Relaxed structures from a DFT study of gaseous Ga(OAc)3; name: tris(acetato)gallium

They can include metastable forms and fragments. An ion may have rearranged or come apart. Learned potentials proposed many of the starting structures.

The neutral form of Ga(OAc)3 (6 C, 1 Ga, 9 H and 6 O atoms, singlet), relaxed in ωB97X-D3(BJ):
22
pbc="F F F"
Ga -0.021 0.008 -0.004
O -1.897 -0.608 0.366
C -2.169 -0.427 -0.864
C -3.524 -0.739 -1.419
O -1.23 0.003 -1.608
H -3.512 -1.782 -1.773
H -3.745 -0.088 -2.275
H -4.29 -0.643 -0.64
O 0.858 -1.781 -0.249
C 1.232 -1.732 0.967
C 2.062 -2.82 1.575
O 0.895 -0.703 1.636
H 3.122 -2.552 1.439
H 1.877 -3.774 1.066
H 1.861 -2.898 2.651
O 1.446 1.195 -0.694
C 0.882 2.179 -0.116
C 1.472 3.555 -0.155
O -0.193 1.937 0.522
H 0.675 4.309 -0.146
H 2.119 3.672 -1.033
H 2.08 3.687 0.754

The cation of Ga(OAc)3 (6 C, 1 Ga, 9 H and 6 O atoms, charge +1, doublet), relaxed in ωB97X-D3(BJ):
22
pbc="F F F"
Ga 0.044 -0.573 -0.005
O -1.796 0.135 0.262
C -2.109 -0.384 -0.868
C -3.485 -0.334 -1.425
O -1.146 -0.981 -1.473
H -4.015 -1.233 -1.069
H -3.457 -0.365 -2.522
H -4.019 0.549 -1.054
O 0.537 -1.499 1.608
C 1.539 -2.02 0.983
C 2.464 -2.978 1.642
O 1.65 -1.671 -0.24
H 1.978 -3.967 1.633
H 2.622 -2.69 2.69
H 3.41 -3.041 1.092
O 0.895 1.161 -0.127
C 0.376 2.298 -0.134
C 1.189 3.558 -0.216
O -0.884 2.511 -0.076
H 0.561 4.459 -0.237
H 1.8 3.492 -1.13
H 1.847 3.573 0.667

The anion of Ga(OAc)3 (6 C, 1 Ga, 9 H and 6 O atoms, charge -1, doublet), relaxed in ωB97X-D3(BJ):
22
pbc="F F F"
Ga -0.428 0.195 0.904
O -2.899 -1.373 0.395
C -2.566 -0.731 -0.596
C -3.372 -0.786 -1.888
O -1.527 0.048 -0.671
H -2.731 -1.152 -2.704
H -3.701 0.229 -2.158
H -4.243 -1.445 -1.772
O 0.577 -1.432 0.675
C 1.477 -1.696 1.577
C 2.227 -2.997 1.319
O 1.727 -0.995 2.553
H 2.74 -2.936 0.347
H 1.508 -3.829 1.26
H 2.958 -3.185 2.116
O 0.879 1.413 0.185
C 0.549 2.671 0.15
C 1.63 3.563 -0.448
O -0.515 3.134 0.55
H 1.311 4.614 -0.44
H 1.837 3.242 -1.481
H 2.562 3.446 0.126
